Relaxed point defects in RbNa2 (P6/mmm)

Each is one defect in a periodic cell, named by the atoms that it adds and removes. Nearby atoms may have rearranged, and its site needn't be the most stable one. Unless it was free, the lattice is the bulk crystal's, which may come from another functional.

Cu in place of one Rb atom (CuNa32Rb15, net moment 0.2 μB), relaxed in r2SCAN:
48
Lattice="-13.1729 0 0 6.5865 -11.4081 0 0 0 17.5052" pbc="T T T"
Na -5.793 -9.134 0.244
Rb -6.105 -0.591 0.171
Rb 3.112 -7.76 0.446
Na -9.61 -2.916 0.641
Na -1.495 -0.525 0.565
Na -3.144 -3.883 1.091
Cu -11.648 -0.662 1.149
Na -2.917 -10.013 1.891
Na 0.347 -3.144 2.386
Na -4.858 -6.776 2.839
Na -6.595 -3.513 2.916
Na -0.949 -6.696 3.025
Na -9.853 -1.308 3.878
Rb -6.923 -10.442 4.154
Rb -9.729 -5.609 4.333
Rb 1.074 -10.411 4.438
Rb -3.105 -3.805 5.335
Na -3.024 -8.745 5.516
Na 0.671 -2.727 6.095
Na -6.965 -2.524 6.236
Na -6.295 -6.399 6.614
Na 0.058 -6.468 6.688
Na 3.425 -8.223 7.618
Na -3.201 -0.64 8.021
Rb -0.404 -10.57 9.035
Rb -6.031 -10.526 9.006
Rb -9.721 -3.195 9.006
Na -0.907 -3.319 9.341
Na -5.301 -3.462 9.39
Rb -3.081 -6.863 9.507
Na 1.236 -6.307 10.142
Na -7.667 -6.558 10.219
Na 3.086 -9.348 10.992
Na -3.036 -1.577 11.661
Na -3.318 -10.258 12.479
Na -11.905 -2.025 12.479
Na -0.357 -8.291 12.653
Na -1.043 -4.621 12.809
Rb -7.286 -2.038 13.221
Rb -4.956 -6.161 13.521
Rb 3.065 -5.755 13.917
Rb -7.275 -10.207 14.05
Na 1.943 -10.388 14.257
Na -3.082 -2.498 15.175
Na -10.306 -0.102 16.026
Na 0.468 -2.838 16.294
Rb -1.648 -7.23 16.453
Na -6.532 -5.194 17.28

Cu in place of one Na atom (CuNa31Rb16, net moment 0.1 μB), relaxed in r2SCAN:
48
Lattice="-13.1729 0 0 6.5865 -11.4081 0 0 0 17.5052" pbc="T T T"
Rb -3.33 -5.725 0.039
Rb 5.897 -10.88 0.179
Rb 3.406 -6.564 0.178
Na 0.067 -3.763 1.052
Na -3.627 -9.498 1.258
Na -6.746 -4.096 1.259
Cu -6.218 -7.392 1.479
Na -0.206 -7.45 2.235
Na -3.262 -2.158 2.235
Na -10.369 -2.184 2.532
Na 2.73 -9.832 3.376
Rb -6.32 -10.407 4.309
Rb -4.155 -6.201 4.285
Rb -8.88 -5.974 4.309
Rb -7.237 -0.376 4.253
Na -0.137 -3.882 4.688
Na 0.113 -7.781 5.789
Na -3.388 -1.716 5.789
Na -10.246 -2.113 6.308
Na 3.593 -9.334 6.85
Na -3.212 -9.675 7.21
Na -6.692 -3.648 7.21
Na -6.439 -7.52 8.512
Rb -2.562 -5.282 8.506
Rb 2.612 -5.65 8.636
Rb -0.294 -0.617 8.636
Rb 0.505 -11.117 8.788
Na -9.597 -1.738 9.943
Na 3.777 -9.227 10.692
Na -3.396 -9.234 10.809
Na -6.401 -4.029 10.809
Na 0.062 -3.767 11.425
Na 0.257 -7.743 11.781
Na -3.284 -1.61 11.781
Na -6.588 -7.607 12.305
Rb -3.171 -5.634 13.083
Rb -7.146 -0.323 13.149
Rb -9.751 -5.171 13.249
Rb -12.647 -0.156 13.25
Na 3.25 -9.532 14.229
Na -3.253 -9.321 15.087
Na -6.406 -3.861 15.087
Na 0.031 -3.785 15.142
Na -0.001 -7.482 15.525
Na -3.186 -1.965 15.525
Na -6.38 -7.486 15.935
Na -9.952 -1.943 16.519
Rb 0.356 -11.203 17.487
